Relaxed structures: P3121 IrGe4(10-11) on Fm-3m Al(100)

2 cells of IrGe4(10-11) on 15 of Al(100), with [1-210] along [01-3]; the film is strained by +1.3% and −0.2% in the plane and −0.3% along its normal. The learned potential PET-MAD placed the film on the substrate, for up to three pairs of terminations. DFT then relaxed up to 6 Å on each side of the interface, with the rest of the substrate held and the rest of the film rigid, and the same atoms of each slab alone.

The interface (90 Al, 72 Ge and 18 Ir atoms), relaxed in r2SCAN+rVV10:
180
Lattice="2.8127 5.6254 0 -16.8762 8.4381 0 0 0 38.4" pbc="T T F"
Al -1.409 1.403 7.176
Al -7.034 4.216 7.176
Al -4.221 4.216 7.176
Al -1.409 4.216 7.176
Al 1.404 4.216 7.176
Al -12.659 7.028 7.176
Al -9.847 7.028 7.176
Al -7.034 7.028 7.176
Al -4.221 7.028 7.176
Al -1.409 7.028 7.176
Al -15.472 9.841 7.176
Al -12.659 9.841 7.176
Al -9.847 9.841 7.176
Al -7.034 9.841 7.176
Al -12.659 12.654 7.176
Al -2.815 2.811 9.206
Al -0.002 2.811 9.206
Al -8.441 5.624 9.206
Al -5.628 5.624 9.206
Al -2.815 5.624 9.206
Al -0.003 5.624 9.206
Al 2.81 5.624 9.206
Al -14.066 8.436 9.206
Al -11.253 8.436 9.206
Al -8.441 8.436 9.206
Al -5.628 8.436 9.206
Al -2.815 8.436 9.206
Al -14.066 11.249 9.206
Al -11.253 11.249 9.206
Al -8.441 11.249 9.206
Al -1.407 1.406 11.22
Al -7.032 4.219 11.22
Al -4.219 4.219 11.22
Al -1.407 4.219 11.22
Al 1.406 4.219 11.22
Al -12.657 7.032 11.22
Al -9.845 7.031 11.22
Al -7.032 7.031 11.22
Al -4.219 7.031 11.22
Al -1.407 7.031 11.22
Al -15.47 9.844 11.22
Al -12.657 9.844 11.22
Al -9.845 9.844 11.22
Al -7.032 9.844 11.22
Al -12.657 12.657 11.22
Al -0.019 0.012 13.226
Al -11.254 5.637 13.202
Al -8.453 5.618 13.216
Al -5.621 5.605 13.22
Al -2.809 5.585 13.238
Al -0.013 5.613 13.223
Al -11.24 8.442 13.239
Al -8.456 8.438 13.225
Al -5.633 8.419 13.213
Al -2.811 8.41 13.191
Al -14.041 8.467 13.214
Al -14.072 11.283 13.237
Al -11.231 11.262 13.236
Al -2.812 2.805 13.253
Al -0.032 2.821 13.252
Al -7.028 4.176 15.129
Al -4.238 6.927 15.204
Al -12.611 7.043 15.245
Al -7.074 7.001 15.198
Al -1.397 6.979 15.182
Al -9.839 7.064 15.248
Al -7.112 9.828 15.155
Al -15.454 9.907 15.156
Al -12.611 9.864 15.211
Al -12.587 12.678 15.187
Al -1.439 1.457 15.308
Al -4.197 4.157 15.275
Al 1.314 4.274 15.254
Al -9.849 9.883 15.272
Al -1.444 4.21 15.35
Al -16.771 8.508 16.947
Al -8.482 5.453 17.026
Al -2.811 8.292 16.985
Al -5.678 8.418 17.004
Al -14.068 11.291 17.015
Al -11.244 5.642 17.205
Al -5.709 5.554 17.238
Al -13.907 8.455 17.201
Al -11.1 8.484 17.303
Al -8.469 8.483 17.34
Al -0.438 5.771 17.419
Al -11.266 11.394 17.377
Al -3.099 5.386 17.524
Al -2.588 2.724 17.558
Al 0.14 2.961 17.551
Ge 1.511 5.114 18.944
Ge -6.072 3.846 19.226
Ge -8.237 6.606 19.174
Ge -15.559 8.922 19.188
Ge -5.769 7.495 19.327
Ge -13.069 10.809 19.291
Ge -2.443 7.097 19.397
Ge -12.334 8.486 19.541
Ge -9.566 10.855 19.586
Ir -9.852 8.381 19.741
Ir -0.014 6.928 19.79
Ir 1.4 2.835 19.936
Ir -8.38 4.23 20.043
Ir -4.366 5.542 19.977
Ir -11.403 12.557 19.956
Ge -2.632 3.772 20.149
Ge -10.231 5.986 20.789
Ge -0.584 1.535 20.893
Ge -0.329 4.555 20.856
Ge -7.683 8.802 20.928
Ge -13.754 12.912 21.069
Ge -6.703 5.826 21.182
Ge -4.834 4.123 22.12
Ge -3.562 6.704 22.12
Ge -1.065 7.261 22.083
Ge -13.408 8.136 22.126
Ge -10.881 8.733 22.052
Ge -11.81 11.188 22.07
Ge -4.712 8.98 22.2
Ge -14.556 10.433 22.168
Ge -2.443 3.743 23.241
Ge -9.702 6.075 23.338
Ge -9.47 10.786 23.257
Ge -0.366 1.097 23.406
Ge 0.158 4.661 23.381
Ge -7.419 8.149 23.397
Ge -13.637 12.73 23.738
Ge -6.624 5.743 23.805
Ir -4.153 5.44 24.247
Ir -11.185 12.472 24.247
Ir -2.729 1.401 24.328
Ir -9.76 8.432 24.328
Ir -5.66 9.715 24.4
Ir -15.504 11.121 24.4
Ge -3.973 7.891 24.905
Ge -13.817 9.298 24.905
Ge -1.844 5.641 25.249
Ge -11.689 7.047 25.249
Ge -4.388 3.103 25.277
Ge -11.42 10.134 25.277
Ge -1.004 3.053 25.393
Ge -8.035 10.084 25.393
Ge -7.748 5.296 26.548
Ge -5.251 5.762 26.508
Ge 1.017 6.229 26.527
Ge -8.828 7.635 26.527
Ge -6.232 8.362 26.54
Ge -16.077 9.768 26.54
Ge -14.78 12.328 26.548
Ge -12.282 12.794 26.508
Ge -3.71 7.896 27.634
Ge -13.555 9.303 27.634
Ge -4.002 3.196 27.799
Ge -1.678 5.295 27.83
Ge -11.523 6.702 27.83
Ge -11.034 10.228 27.799
Ge -0.862 2.924 28.395
Ge -7.894 9.956 28.395
Ir -4.05 5.601 28.686
Ir 0.069 6.894 28.709
Ir -13.894 7.008 28.686
Ir -9.776 8.3 28.709
Ir -5.43 9.563 28.665
Ir -15.274 10.97 28.665
Ge 1.625 5.01 29.303
Ge -8.22 6.416 29.303
Ge -5.822 7.216 29.435
Ge -15.667 8.622 29.435
Ge -5.853 3.933 29.691
Ge -12.885 10.965 29.691
Ge -2.262 6.933 30.026
Ge -12.107 8.34 30.026
Ge -2.055 2.779 30.732
Ge -9.087 9.81 30.732
Ge 0.546 3.163 31.066
Ge -6.485 10.194 31.066
Ge -3.672 4.792 31.16
Ge -0.083 5.993 31.197
Ge -9.927 7.4 31.197
Ge -10.704 11.824 31.16

The strained slab of P3121 IrGe4(10-11) alone (72 Ge and 18 Ir atoms), relaxed in r2SCAN+rVV10:
90
Lattice="2.8127 5.6254 0 -16.8762 8.4381 0 0 0 25.6" pbc="T T F"
Ge 1.485 5.158 6.668
Ge -8.359 6.565 6.668
Ge -5.742 7.494 6.862
Ge -15.586 8.9 6.861
Ge -6.027 3.783 7.031
Ge -13.059 10.815 7.031
Ge -2.444 6.904 7.184
Ge -12.288 8.311 7.184
Ir -8.371 4.215 7.729
Ir -0.075 6.85 7.711
Ir -9.919 8.256 7.711
Ir -15.403 11.246 7.729
Ge -2.728 3.679 7.796
Ir -4.409 5.519 7.777
Ge -9.76 10.711 7.795
Ir -11.441 12.551 7.777
Ge -0.353 4.459 8.511
Ge -10.198 5.866 8.511
Ge -0.569 1.523 8.572
Ge -7.601 8.555 8.572
Ge -6.749 5.918 8.749
Ge -13.781 12.95 8.749
Ge -4.851 4.129 9.854
Ge -3.619 6.72 9.859
Ge -1.107 7.273 9.872
Ge -13.463 8.127 9.859
Ge -10.951 8.679 9.872
Ge -4.762 8.989 9.901
Ge -14.607 10.395 9.901
Ge -11.883 11.161 9.853
Ge -2.451 3.728 10.938
Ge -9.483 10.76 10.938
Ge -0.382 1.088 11.098
Ge 0.142 4.626 11.065
Ge -9.703 6.032 11.065
Ge -7.413 8.12 11.098
Ge -6.633 5.7 11.411
Ge -13.665 12.732 11.411
Ir -4.155 5.413 11.98
Ir -11.187 12.445 11.98
Ir -2.731 1.374 12.062
Ir -9.762 8.405 12.062
Ir -5.662 9.688 12.133
Ir -15.506 11.094 12.133
Ge -3.975 7.864 12.639
Ge -13.819 9.271 12.639
Ge -4.39 3.075 13.011
Ge -1.846 5.614 12.983
Ge -11.691 7.02 12.983
Ge -11.421 10.107 13.011
Ge -1.005 3.026 13.126
Ge -8.037 10.057 13.126
Ge -5.253 5.735 14.242
Ge -12.284 12.766 14.242
Ge -7.75 5.269 14.282
Ge 1.015 6.202 14.261
Ge -8.83 7.608 14.261
Ge -6.234 8.335 14.273
Ge -16.079 9.741 14.273
Ge -14.781 12.301 14.282
Ge -3.712 7.869 15.368
Ge -13.556 9.276 15.368
Ge -4.004 3.169 15.533
Ge -11.036 10.201 15.533
Ge -1.68 5.268 15.564
Ge -11.524 6.674 15.564
Ge -0.864 2.897 16.128
Ge -7.896 9.929 16.128
Ir -4.052 5.574 16.42
Ir 0.067 6.867 16.442
Ir -13.896 6.98 16.42
Ir -9.778 8.273 16.442
Ir -5.432 9.536 16.399
Ir -15.276 10.942 16.399
Ge 1.623 4.983 17.036
Ge -8.222 6.389 17.036
Ge -5.824 7.189 17.168
Ge -15.669 8.595 17.168
Ge -5.855 3.906 17.424
Ge -12.887 10.938 17.424
Ge -2.264 6.906 17.759
Ge -12.109 8.312 17.759
Ge -2.057 2.752 18.466
Ge -9.089 9.783 18.466
Ge 0.544 3.135 18.8
Ge -6.487 10.167 18.8
Ge -3.674 4.765 18.893
Ge -0.085 5.966 18.93
Ge -9.929 7.373 18.93
Ge -10.706 11.797 18.893

The interface (90 Al, 72 Ge and 18 Ir atoms), relaxed in r2SCAN+rVV10:
180
Lattice="2.8127 5.6254 0 -16.8762 8.4381 0 0 0 38.4" pbc="T T F"
Al -1.409 1.403 7.246
Al -7.034 4.216 7.246
Al -4.221 4.216 7.246
Al -1.409 4.216 7.246
Al 1.404 4.216 7.246
Al -12.659 7.028 7.246
Al -9.847 7.028 7.246
Al -7.034 7.028 7.246
Al -4.221 7.028 7.246
Al -1.409 7.028 7.246
Al -15.472 9.841 7.246
Al -12.659 9.841 7.246
Al -9.847 9.841 7.246
Al -7.034 9.841 7.246
Al -12.659 12.654 7.246
Al -2.815 2.811 9.276
Al -0.002 2.811 9.276
Al -8.441 5.624 9.276
Al -5.628 5.624 9.276
Al -2.815 5.624 9.276
Al -0.003 5.624 9.276
Al 2.81 5.624 9.276
Al -14.066 8.436 9.276
Al -11.253 8.436 9.276
Al -8.441 8.436 9.276
Al -5.628 8.436 9.276
Al -2.815 8.436 9.276
Al -14.066 11.249 9.276
Al -11.253 11.249 9.276
Al -8.441 11.249 9.276
Al -1.407 1.406 11.29
Al -7.032 4.219 11.29
Al -4.219 4.219 11.29
Al -1.407 4.219 11.29
Al 1.406 4.219 11.29
Al -12.657 7.032 11.29
Al -9.845 7.031 11.29
Al -7.032 7.031 11.29
Al -4.219 7.031 11.29
Al -1.407 7.031 11.29
Al -15.47 9.844 11.29
Al -12.657 9.844 11.29
Al -9.845 9.844 11.29
Al -7.032 9.844 11.29
Al -12.657 12.657 11.29
Al -5.616 2.837 13.296
Al -2.82 2.833 13.304
Al 0.007 2.825 13.307
Al -8.417 5.612 13.285
Al -5.603 5.622 13.289
Al -2.807 5.627 13.255
Al -0.004 5.648 13.271
Al -16.86 8.444 13.277
Al -14.063 8.43 13.305
Al -11.264 8.427 13.295
Al -8.432 8.426 13.287
Al -5.615 8.43 13.279
Al -14.058 11.246 13.288
Al -11.267 11.246 13.297
Al -8.463 11.243 13.305
Al -1.395 1.403 15.215
Al 1.461 4.247 15.245
Al -9.844 7.017 15.216
Al -4.176 7.019 15.219
Al -6.966 9.823 15.244
Al -6.948 4.234 15.325
Al -1.449 4.295 15.255
Al -12.71 7.034 15.325
Al -7.005 6.976 15.31
Al -1.42 7.091 15.3
Al -15.456 9.794 15.289
Al -12.709 9.833 15.324
Al -9.92 9.823 15.281
Al -12.625 12.643 15.337
Al -4.23 4.269 15.36
Al 0.002 2.89 17.038
Al -8.421 11.201 17.039
Al 0.025 5.7 17.14
Al -8.474 8.378 17.098
Al -5.467 8.357 17.07
Al -2.767 2.827 17.186
Al -2.876 5.81 17.277
Al -11.336 8.449 17.307
Al -14.063 11.241 17.267
Al -14.053 14.021 17.332
Al -8.391 5.564 17.364
Al -11.327 11.186 17.396
Al -14.105 8.384 17.542
Al -5.499 2.961 17.599
Al -5.625 5.732 17.637
Ge -9.969 6.952 18.972
Ge -1.42 1.529 19.098
Ge -15.673 10.615 19.201
Ge -2.477 4.26 19.283
Ge -5.843 9.326 19.27
Ge -9.58 11.193 19.31
Ge -0.008 4.532 19.411
Ge -8.241 9.112 19.51
Ge -7.293 5.8 20.121
Ge -14.146 12.838 20.082
Ge -5.145 3.038 20.297
Ge -4.701 6.601 20.334
Ge -14.431 8.064 20.292
Ge -12.125 10.116 20.309
Ge -1.58 6.346 21.022
Ge -11.417 7.789 21.031
Ir 0.933 6.016 21.272
Ir -8.902 7.456 21.289
Ir -14.476 10.435 21.343
Ir -4.642 9.007 21.362
Ir -3.455 4.641 21.468
Ir -10.446 11.747 21.516
Ge -1.686 2.865 21.944
Ge -8.704 9.966 22.02
Ge 0.751 3.675 22.308
Ge -9.097 5.114 22.303
Ge -6.58 7.615 22.304
Ge -16.421 9.012 22.275
Ge -5.793 5.044 22.395
Ge -12.803 12.087 22.405
Ge -4.006 3.308 23.584
Ge -2.709 5.893 23.571
Ge -0.156 6.392 23.558
Ge -12.535 7.332 23.622
Ge -9.999 7.803 23.567
Ge -3.795 8.195 23.59
Ge -13.648 9.624 23.582
Ge -11.04 10.36 23.583
Ge -1.529 2.895 24.697
Ge -8.561 9.927 24.697
Ge 1.101 3.815 24.844
Ge -8.743 5.222 24.844
Ge -6.453 7.295 24.823
Ge -16.298 8.701 24.823
Ge -5.673 4.87 25.179
Ge -12.705 11.902 25.179
Ir -3.206 4.597 25.696
Ir -10.237 11.629 25.696
Ir 1.031 6.183 25.778
Ir -8.813 7.59 25.778
Ir -4.712 8.872 25.85
Ir -14.557 10.278 25.85
Ge -3.024 7.05 26.397
Ge -12.868 8.456 26.397
Ge -3.422 2.255 26.742
Ge -0.894 4.781 26.733
Ge -10.739 6.188 26.733
Ge -10.454 9.287 26.742
Ge -0.051 2.193 26.897
Ge -7.082 9.225 26.897
Ge -4.32 4.93 27.931
Ge -11.352 11.962 27.931
Ge -6.808 4.484 27.951
Ge 1.982 5.393 27.952
Ge -7.863 6.8 27.952
Ge -5.329 7.512 27.956
Ge -15.173 8.918 27.956
Ge -13.84 11.515 27.951
Ge -2.744 7.083 29.041
Ge -12.589 8.489 29.041
Ge -2.945 2.385 29.258
Ge -0.726 4.303 29.315
Ge -10.571 5.709 29.315
Ge -9.977 9.417 29.258
Ge 0.065 1.925 29.979
Ir -4.481 8.728 29.984
Ge -6.967 8.957 29.979
Ir -14.326 10.134 29.984
Ir -3.145 4.807 30.071
Ir 0.995 5.968 30.089
Ir -8.85 7.375 30.089
Ir -10.177 11.839 30.071
Ge -7.361 5.517 30.636
Ge -14.393 12.548 30.636
Ge -4.927 6.413 30.772
Ge -14.771 7.819 30.772
Ge -4.927 3.233 30.929
Ge -11.959 10.264 30.929
Ge -1.269 6.218 31.163
Ge -11.113 7.625 31.163

The strained slab of P3121 IrGe4(10-11) alone (72 Ge and 18 Ir atoms), relaxed in r2SCAN+rVV10:
90
Lattice="2.8127 5.6254 0 -16.8762 8.4381 0 0 0 25.6" pbc="T T F"
Ge 0.386 5.462 6.642
Ge -9.459 6.868 6.643
Ge -5.417 8.813 6.636
Ge -15.261 10.219 6.636
Ge -2.233 4.125 6.913
Ge -9.264 11.157 6.913
Ge -0.932 1.879 7.154
Ge -7.964 8.91 7.154
Ge -7.463 5.638 7.863
Ge -14.495 12.67 7.863
Ge -4.91 6.601 8.193
Ge -14.755 8.007 8.193
Ge -5.063 2.95 8.436
Ge -12.095 9.982 8.437
Ge -1.45 6.191 8.549
Ge -11.294 7.598 8.549
Ir -3.41 4.68 9.162
Ir 0.983 6.053 9.152
Ir -8.861 7.459 9.152
Ir -4.612 9.017 9.155
Ir -14.456 10.424 9.155
Ir -10.442 11.712 9.162
Ge -1.626 2.928 9.475
Ge -8.657 9.959 9.475
Ge 0.746 3.697 10.078
Ge -9.098 5.103 10.078
Ge -6.568 7.647 10.087
Ge -16.412 9.053 10.087
Ge -5.781 5.058 10.207
Ge -12.813 12.089 10.207
Ge -3.925 3.3 11.314
Ge -2.633 5.859 11.323
Ge -0.124 6.399 11.338
Ge -12.477 7.265 11.323
Ge -9.968 7.805 11.338
Ge -10.957 10.332 11.314
Ge -3.752 8.147 11.363
Ge -13.597 9.553 11.363
Ge -1.498 2.877 12.468
Ge -8.53 9.908 12.468
Ge 1.132 3.796 12.616
Ge -8.713 5.203 12.616
Ge -6.422 7.276 12.594
Ge -16.267 8.682 12.594
Ge -5.642 4.851 12.95
Ge -12.674 11.883 12.95
Ir -3.175 4.578 13.467
Ir 1.062 6.164 13.549
Ir -8.782 7.571 13.549
Ir -10.207 11.61 13.467
Ir -4.681 8.853 13.621
Ir -14.526 10.26 13.621
Ge -2.993 7.031 14.168
Ge -12.837 8.437 14.168
Ge -3.392 2.236 14.513
Ge -0.863 4.763 14.504
Ge -10.708 6.169 14.504
Ge -10.423 9.268 14.513
Ge -0.02 2.174 14.668
Ge -7.052 9.206 14.668
Ge -6.777 4.465 15.723
Ge -4.289 4.911 15.703
Ge 2.012 5.374 15.723
Ge -7.832 6.781 15.723
Ge -5.298 7.493 15.727
Ge -15.142 8.899 15.727
Ge -13.809 11.496 15.723
Ge -11.321 11.943 15.703
Ge -2.714 7.064 16.812
Ge -12.558 8.471 16.812
Ge -2.915 2.366 17.029
Ge -9.946 9.398 17.029
Ge -0.696 4.284 17.086
Ge -10.54 5.69 17.086
Ge 0.096 1.906 17.75
Ge -6.936 8.938 17.75
Ir -3.114 4.788 17.842
Ir -4.45 8.709 17.755
Ir -14.295 10.115 17.755
Ir -10.146 11.82 17.842
Ir 1.026 5.949 17.86
Ir -8.819 7.356 17.86
Ge -7.33 5.498 18.407
Ge -14.362 12.529 18.407
Ge -4.896 6.394 18.544
Ge -14.741 7.8 18.544
Ge -4.896 3.214 18.7
Ge -11.928 10.245 18.7
Ge -1.238 6.199 18.934
Ge -11.083 7.606 18.934
